Relaxed structures: Fm-3m YSe(100) on P63/mmc Ti2GaN(0001)

7 cells of YSe(100) on 15 of Ti2GaN(0001), with [01-3] along [1-210]; the film is strained by +2.4% and −1.5% in the plane and +0.1% along its normal. The learned potential PET-MAD placed the film on the substrate, for up to three pairs of terminations. DFT then relaxed up to 6 Å on each side of the interface, with the rest of the substrate held and the rest of the film rigid, and the same atoms of each slab alone.

The interface (30 Ga, 30 N, 35 Se, 60 Ti and 35 Y atoms), relaxed in r2SCAN+rVV10:
190
Lattice="-4.4896 -7.7761 0 10.4756 -7.7761 0 0 0 38.4" pbc="T T F"
Ga 5.983 -13.825 6.549
Ga 1.494 -11.233 6.549
Ga 4.487 -11.233 6.549
Ga 7.48 -11.233 6.549
Ga -2.996 -8.641 6.549
Ga -0.003 -8.641 6.549
Ga 2.99 -8.641 6.549
Ga 5.983 -8.641 6.549
Ga 8.976 -8.641 6.549
Ga -1.499 -6.049 6.549
Ga 1.494 -6.049 6.549
Ga 4.487 -6.049 6.549
Ga 7.48 -6.049 6.549
Ga -0.003 -3.457 6.549
Ga 2.99 -3.457 6.549
Ti 2.99 -12.096 8.706
Ti 5.983 -12.096 8.706
Ti -1.5 -9.504 8.706
Ti 1.493 -9.504 8.706
Ti 4.486 -9.504 8.706
Ti 7.479 -9.504 8.706
Ti -2.997 -6.912 8.706
Ti -0.003 -6.912 8.706
Ti 2.99 -6.912 8.706
Ti 5.982 -6.912 8.706
Ti 8.976 -6.912 8.706
Ti -1.5 -4.32 8.706
Ti 1.493 -4.32 8.706
Ti 4.486 -4.32 8.706
Ti -0.003 -1.728 8.706
N 4.485 -12.959 9.859
N 7.478 -12.959 9.859
N -0.005 -10.367 9.859
N 2.988 -10.367 9.859
N 5.981 -10.367 9.859
N 8.975 -10.367 9.859
N -1.501 -7.775 9.859
N 1.492 -7.775 9.859
N 4.485 -7.775 9.859
N 7.478 -7.775 9.859
N 10.471 -7.775 9.859
N -0.005 -5.183 9.859
N 2.988 -5.183 9.859
N 5.981 -5.183 9.859
N 1.492 -2.591 9.859
Ti 5.981 -13.823 11.015
Ti 1.491 -11.231 11.015
Ti 4.484 -11.231 11.015
Ti 7.477 -11.231 11.015
Ti -2.998 -8.639 11.015
Ti -0.005 -8.639 11.015
Ti 2.988 -8.639 11.015
Ti 5.981 -8.639 11.015
Ti 8.974 -8.639 11.015
Ti -1.502 -6.047 11.015
Ti 1.491 -6.047 11.015
Ti 4.484 -6.047 11.015
Ti 7.477 -6.047 11.015
Ti -0.005 -3.455 11.015
Ti 2.988 -3.455 11.015
Ga 2.993 -12.096 13.15
Ga 5.986 -12.096 13.15
Ga -1.496 -9.504 13.15
Ga 1.497 -9.504 13.15
Ga 4.49 -9.504 13.15
Ga 7.483 -9.504 13.15
Ga -2.993 -6.912 13.15
Ga 0 -6.912 13.15
Ga 2.993 -6.912 13.15
Ga 5.986 -6.912 13.15
Ga 8.979 -6.912 13.15
Ga -1.497 -4.32 13.15
Ga 1.497 -4.32 13.15
Ga 4.49 -4.32 13.15
Ga 0 -1.728 13.15
Ti 5.947 -13.804 15.289
Ti 1.521 -11.232 15.328
Ti 7.467 -11.224 15.287
Ti 8.975 -8.655 15.326
Ti -3.021 -8.65 15.255
Ti 0.024 -8.613 15.274
Ti 3.001 -8.642 15.319
Ti 5.975 -8.639 15.31
Ti -1.475 -6.035 15.276
Ti 1.485 -6.038 15.316
Ti 4.495 -6.042 15.317
Ti 7.488 -6.046 15.339
Ti 2.994 -3.474 15.266
Ti -0.019 -3.438 15.319
Ti 4.468 -11.242 15.356
N 7.475 -12.951 16.395
N 0.02 -10.37 16.387
N 10.449 -7.793 16.424
N -1.459 -7.747 16.376
N 3.002 -5.159 16.448
N 1.471 -2.6 16.413
N 4.483 -12.956 16.527
N 2.984 -10.364 16.526
N 5.964 -10.374 16.471
N 1.495 -7.756 16.456
N 4.488 -7.754 16.48
N 7.487 -7.789 16.462
N 0.002 -5.183 16.455
N 5.984 -5.184 16.474
N -1.491 -2.593 16.496
Ti -1.489 -9.489 17.381
Ti -2.992 -6.926 17.404
Ti 6.011 -12.107 17.625
Ti 1.46 -9.462 17.611
Ti 4.472 -9.479 17.63
Ti 7.482 -9.533 17.58
Ti 2.986 -6.869 17.575
Ti 6.001 -6.93 17.618
Ti 9.002 -6.942 17.631
Ti -1.503 -4.341 17.579
Ti 1.5 -4.293 17.59
Ti 4.463 -4.291 17.618
Ti 2.984 -12.098 17.736
Ti -0.033 -6.916 17.733
Ti 0.048 -1.708 17.754
Se 7.571 -11.365 19.77
Se 5.235 -8.228 19.924
Se 2.84 -4.99 19.887
Se 4.085 -13.647 20.039
Se 1.839 -10.576 19.996
Y -1.109 -9.896 20.233
Se -0.52 -7.083 20.333
Y -3.432 -6.431 20.268
Se 0.503 -1.486 20.331
Y 4.72 -10.976 20.434
Y 8.193 -8.611 20.405
Y 2.276 -7.811 20.386
Y 5.67 -5.479 20.422
Y -0.028 -4.277 20.36
Y 1.823 -10.459 22.937
Y 5.218 -8.193 22.921
Y 2.876 -4.892 22.944
Y 4.117 -13.702 22.957
Y 7.569 -11.482 22.954
Se -1.095 -9.874 23.138
Y -0.554 -7.085 23.077
Y 0.497 -1.493 23.079
Se 4.697 -10.951 23.222
Se 8.091 -8.714 23.209
Se 2.33 -7.661 23.201
Se -3.438 -6.493 23.156
Se 5.735 -5.428 23.216
Se -0.01 -4.298 23.193
Se 4.148 -13.74 26.006
Se 7.569 -11.518 26.006
Y 4.683 -10.962 26.006
Se 1.797 -10.407 26.006
Y -1.089 -9.851 26.006
Y 8.103 -8.741 26.006
Se 5.217 -8.185 26.006
Y 2.331 -7.63 26.006
Se -0.555 -7.074 26.006
Y -3.441 -6.519 26.006
Y 5.752 -5.408 26.006
Se 2.866 -4.853 26.006
Y -0.02 -4.297 26.006
Se 0.514 -1.52 26.006
Se 4.681 -10.964 28.796
Se -1.091 -9.853 28.796
Se 8.102 -8.742 28.796
Se 2.33 -7.631 28.796
Se -3.443 -6.52 28.796
Se 5.75 -5.41 28.796
Se -0.022 -4.299 28.796
Y 4.147 -13.742 28.937
Y 7.568 -11.521 28.937
Y 1.795 -10.41 28.937
Y 5.216 -8.188 28.937
Y -0.556 -7.077 28.937
Y 2.864 -4.856 28.937
Y 0.513 -1.523 28.937
Y 4.681 -10.961 31.515
Y -1.092 -9.85 31.515
Y 8.101 -8.739 31.515
Y 2.329 -7.628 31.515
Y -3.443 -6.517 31.515
Y 5.75 -5.406 31.515
Y -0.023 -4.295 31.515
Se 4.145 -13.738 31.907
Se 7.566 -11.516 31.907
Se 1.793 -10.405 31.907
Se 5.214 -8.184 31.907
Se -0.558 -7.073 31.907
Se 2.862 -4.851 31.907
Se 0.511 -1.518 31.907

The strained slab of Fm-3m YSe(100) alone (35 Se and 35 Y atoms), relaxed in r2SCAN+rVV10:
70
Lattice="-4.4896 -7.7761 0 10.4756 -7.7761 0 0 0 25.6" pbc="T T F"
Se 4.129 -13.695 6.781
Se 7.549 -11.473 6.781
Se 1.777 -10.362 6.781
Se 5.199 -8.14 6.78
Se -0.574 -7.03 6.781
Se 2.846 -4.808 6.78
Se 0.495 -1.475 6.78
Y 4.663 -10.917 7.273
Y -1.109 -9.807 7.273
Y 8.085 -8.696 7.273
Y 2.313 -7.585 7.273
Y -3.461 -6.474 7.273
Y 5.732 -5.363 7.273
Y -0.04 -4.252 7.273
Y 4.131 -13.696 9.753
Y 7.552 -11.475 9.753
Y 1.78 -10.364 9.753
Y 5.198 -8.141 9.753
Y -0.574 -7.03 9.753
Y 2.848 -4.809 9.753
Y 0.496 -1.476 9.753
Se 4.665 -10.919 10.017
Se -1.107 -9.808 10.017
Se 8.085 -8.697 10.017
Se 2.312 -7.586 10.017
Se -3.46 -6.475 10.018
Se 5.734 -5.364 10.017
Se -0.038 -4.253 10.017
Se 4.131 -13.696 12.807
Se 7.552 -11.474 12.807
Y 4.666 -10.919 12.807
Se 1.78 -10.363 12.807
Y -1.107 -9.808 12.807
Y 8.086 -8.697 12.807
Se 5.2 -8.142 12.807
Y 2.314 -7.586 12.807
Se -0.572 -7.031 12.807
Y -3.458 -6.475 12.807
Y 5.735 -5.364 12.807
Se 2.848 -4.809 12.807
Y -0.038 -4.253 12.807
Se 0.497 -1.476 12.807
Se 4.664 -10.92 15.597
Se -1.108 -9.809 15.597
Se 8.085 -8.698 15.597
Se 2.313 -7.588 15.597
Se -3.46 -6.477 15.597
Se 5.733 -5.366 15.597
Se -0.039 -4.255 15.597
Y 4.13 -13.699 15.738
Y 7.551 -11.477 15.738
Y 1.778 -10.366 15.738
Y 5.199 -8.145 15.738
Y -0.573 -7.034 15.738
Y 2.847 -4.812 15.738
Y 0.495 -1.479 15.738
Y 4.663 -10.917 18.315
Y -1.109 -9.806 18.315
Y 8.084 -8.695 18.315
Y 2.312 -7.584 18.315
Y -3.461 -6.473 18.315
Y 5.732 -5.363 18.315
Y -0.04 -4.252 18.315
Se 4.128 -13.694 18.708
Se 7.549 -11.473 18.708
Se 1.776 -10.362 18.708
Se 5.197 -8.14 18.708
Se -0.575 -7.029 18.708
Se 2.845 -4.807 18.708
Se 0.493 -1.475 18.708

The interface (30 Ga, 30 N, 35 Se, 60 Ti and 35 Y atoms), relaxed in r2SCAN+rVV10:
190
Lattice="-4.4896 -7.7761 0 10.4756 -7.7761 0 0 0 40.32" pbc="T T F"
Ti 5.987 -13.828 7.175
Ti 1.497 -11.235 7.175
Ti 4.49 -11.235 7.175
Ti 7.483 -11.235 7.175
Ti -2.992 -8.643 7.175
Ti 0.001 -8.643 7.175
Ti 2.994 -8.643 7.175
Ti 5.987 -8.643 7.175
Ti 8.98 -8.643 7.175
Ti -1.496 -6.051 7.175
Ti 1.497 -6.051 7.175
Ti 4.49 -6.051 7.175
Ti 7.483 -6.051 7.175
Ti 0.001 -3.459 7.175
Ti 2.994 -3.459 7.175
N 4.49 -12.959 8.318
N 0.001 -10.367 8.318
N 2.994 -10.367 8.318
N 5.987 -10.367 8.318
N -4.489 -7.775 8.318
N -1.496 -7.775 8.318
N 1.497 -7.775 8.318
N 4.49 -7.775 8.318
N 7.483 -7.775 8.318
N -2.992 -5.183 8.318
N 0.001 -5.183 8.318
N 2.994 -5.183 8.318
N 5.987 -5.183 8.318
N -1.496 -2.591 8.318
N 1.497 -2.591 8.318
Ti 2.995 -12.096 9.462
Ti 5.988 -12.096 9.462
Ti -1.495 -9.504 9.462
Ti 1.498 -9.504 9.462
Ti 4.491 -9.504 9.462
Ti 7.484 -9.504 9.462
Ti -2.991 -6.912 9.462
Ti 0.002 -6.912 9.462
Ti 2.995 -6.912 9.462
Ti 5.988 -6.912 9.462
Ti 8.981 -6.912 9.462
Ti -1.495 -4.32 9.462
Ti 1.498 -4.32 9.462
Ti 4.491 -4.32 9.462
Ti 0.002 -1.728 9.462
Ga 5.986 -13.824 11.597
Ga 1.497 -11.232 11.597
Ga 4.49 -11.232 11.597
Ga 7.483 -11.232 11.597
Ga -2.993 -8.64 11.597
Ga 0 -8.64 11.597
Ga 2.993 -8.64 11.597
Ga 5.986 -8.64 11.597
Ga 8.979 -8.64 11.597
Ga -1.496 -6.048 11.597
Ga 1.497 -6.048 11.597
Ga 4.49 -6.048 11.597
Ga 7.483 -6.048 11.597
Ga 0 -3.456 11.597
Ga 2.993 -3.456 11.597
Ti 5.977 -12.102 13.737
Ti -1.478 -9.496 13.731
Ti 7.467 -9.521 13.74
Ti -2.984 -6.899 13.715
Ti 0.016 -6.891 13.746
Ti 5.972 -6.921 13.745
Ti 8.96 -6.924 13.722
Ti -1.493 -4.323 13.737
Ti 1.52 -4.312 13.746
Ti -0.003 -1.739 13.719
Ti 2.988 -12.094 13.756
Ti 1.5 -9.504 13.759
Ti 4.48 -9.518 13.761
Ti 2.998 -6.902 13.756
Ti 4.504 -4.307 13.762
N 10.446 -7.797 14.848
N 4.487 -12.98 14.897
N 2.989 -10.378 14.926
N 5.965 -10.39 14.899
N 8.959 -10.383 14.881
N 0.016 -10.347 14.925
N 1.491 -7.752 14.911
N 4.472 -7.789 14.909
N 7.445 -7.808 14.885
N -1.487 -7.735 14.873
N -2.982 -5.188 14.886
N 0.031 -5.16 14.91
N 3.029 -5.158 14.925
N 6 -5.173 14.918
N 1.509 -2.572 14.884
Ti 6.003 -13.871 15.986
Ti 8.944 -8.667 16.023
Ti -2.992 -8.597 15.964
Ti 7.484 -6.088 16.025
Ti 0.003 -3.417 16.031
Ti 4.49 -11.271 16.113
Ti 7.45 -11.258 16.063
Ti 1.512 -11.222 16.137
Ti 5.932 -8.679 16.08
Ti -0.024 -8.597 16.054
Ti 2.951 -8.634 16.061
Ti -1.458 -6.005 16.058
Ti 1.539 -6.004 16.073
Ti 4.527 -6.043 16.053
Ti 3.011 -3.406 16.079
Ga 9.053 -7.027 18.132
Ga 0.017 -1.489 18.095
Ga -2.729 -6.774 18.243
Ga 5.848 -12.571 18.263
Ga 2.892 -12.425 18.338
Ga 3.693 -9.881 18.331
Ga -1.786 -9.36 18.262
Ga 3.485 -7.133 18.283
Ga 0.413 -6.826 18.288
Ga 4.405 -4.419 18.311
Ga 1.429 -4.162 18.281
Ga -1.42 -3.718 18.34
Ga 6.481 -10.1 18.381
Ga 0.924 -9.527 18.38
Ga 6.411 -7.231 18.353
Y 1.671 -11.073 20.736
Y 5.053 -8.726 20.71
Y -0.715 -7.914 20.739
Y 2.614 -5.565 20.653
Y 7.399 -12.121 20.765
Y 0.377 -2.402 20.779
Y 8.293 -6.482 20.864
Se 7.975 -9.35 21.537
Se -3.677 -7.238 21.523
Se 4.556 -11.548 21.589
Se 2.152 -8.306 21.593
Se 5.484 -6.005 21.614
Se -0.263 -5.103 21.593
Se 3.207 -2.841 21.593
Se 7.379 -12.191 24.307
Se 1.611 -11.075 24.327
Y 7.915 -9.411 24.337
Se 5.034 -8.847 24.321
Se -0.75 -7.762 24.323
Y -3.63 -7.197 24.319
Se 8.448 -6.628 24.304
Se 2.668 -5.529 24.342
Se 0.321 -2.202 24.309
Y 4.502 -11.628 24.364
Y 2.14 -8.299 24.362
Y 5.563 -6.074 24.381
Y -0.218 -4.979 24.369
Y 3.2 -2.755 24.372
Y 7.379 -12.191 27.249
Se 4.492 -11.635 27.249
Y 1.606 -11.08 27.249
Se 7.913 -9.414 27.249
Y 5.027 -8.858 27.249
Se 2.141 -8.303 27.249
Y -0.745 -7.747 27.249
Se -3.631 -7.192 27.249
Y 8.448 -6.636 27.249
Se 5.562 -6.081 27.249
Y 2.675 -5.526 27.249
Se -0.211 -4.97 27.249
Se 3.21 -2.748 27.249
Y 0.324 -2.193 27.249
Se 7.377 -12.192 30.039
Se 1.605 -11.081 30.039
Se 5.026 -8.86 30.039
Se -0.747 -7.749 30.039
Se 8.446 -6.638 30.039
Se 2.674 -5.527 30.039
Se 0.322 -2.194 30.039
Y 4.491 -11.638 30.18
Y 7.912 -9.417 30.18
Y 2.14 -8.306 30.18
Y -3.633 -7.195 30.18
Y 5.56 -6.084 30.18
Y -0.212 -4.973 30.18
Y 3.209 -2.751 30.18
Y 7.377 -12.189 32.757
Y 1.604 -11.078 32.757
Y 5.025 -8.857 32.757
Y -0.747 -7.746 32.757
Y 8.445 -6.635 32.757
Y 2.673 -5.524 32.757
Y 0.322 -2.191 32.757
Se 4.489 -11.634 33.15
Se 7.91 -9.412 33.15
Se 2.138 -8.301 33.15
Se -3.635 -7.19 33.15
Se 5.558 -6.079 33.15
Se -0.214 -4.968 33.15
Se 3.207 -2.747 33.15
